Relaxed structures from a DFT study of the gas-phase reaction Al(CH3)3 + cyclo[OSiH2OSiH2] → Al(OSiH2OSiH2CH3)(CH3)2; second reactant: a molecular model of a siloxane ring of two Si, surface modeled: silica

They can include metastable forms and fragments. Learned potentials proposed many of the starting structures.

A free molecule (1 Al, 3 C, 13 H, 2 O and 2 Si atoms, singlet), relaxed in ωB97X-D3(BJ):
21
pbc="F F F"
Al -0.609 1.049 -0.535
C 0.716 1.446 -1.907
H 1.425 2.226 -1.581
H 1.3 0.558 -2.198
H 0.229 1.822 -2.824
C -1.445 2.374 0.623
H -1.889 1.914 1.522
H -2.262 2.899 0.097
H -0.731 3.145 0.957
C 1.984 -1.786 -0.025
H 1.448 -1.796 -0.987
H 2.918 -1.217 -0.156
H 2.243 -2.824 0.238
Si 0.93 -1.022 1.291
H 0.698 0.427 0.897
H 1.603 -0.945 2.607
O -0.518 -1.753 1.465
Si -1.766 -1.666 0.371
H -1.864 -2.969 -0.329
H -3.006 -1.398 1.14
O -1.405 -0.484 -0.665

The reactants' complex (1 Al, 3 C, 13 H, 2 O and 2 Si atoms, singlet), relaxed in ωB97X-D3(BJ):
21
pbc="F F F"
Al 0.235 0.575 -0.75
C -0.389 -0.556 -2.24
H -1.492 -0.62 -2.284
H -0.006 -1.591 -2.173
H -0.062 -0.164 -3.219
C 2.154 0.402 -0.256
H 2.523 -0.633 -0.125
H 2.436 0.974 0.644
H 2.764 0.811 -1.082
C -0.621 2.332 -0.502
H -0.335 2.812 0.45
H -0.35 3.038 -1.307
H -1.724 2.261 -0.514
O -0.828 -1.953 2.534
Si 0.552 -1.454 1.723
H 1.164 -2.527 0.924
H 1.495 -0.724 2.583
O -0.453 -0.427 0.799
Si -1.826 -0.973 1.637
H -2.764 -1.691 0.756
H -2.472 0.108 2.403
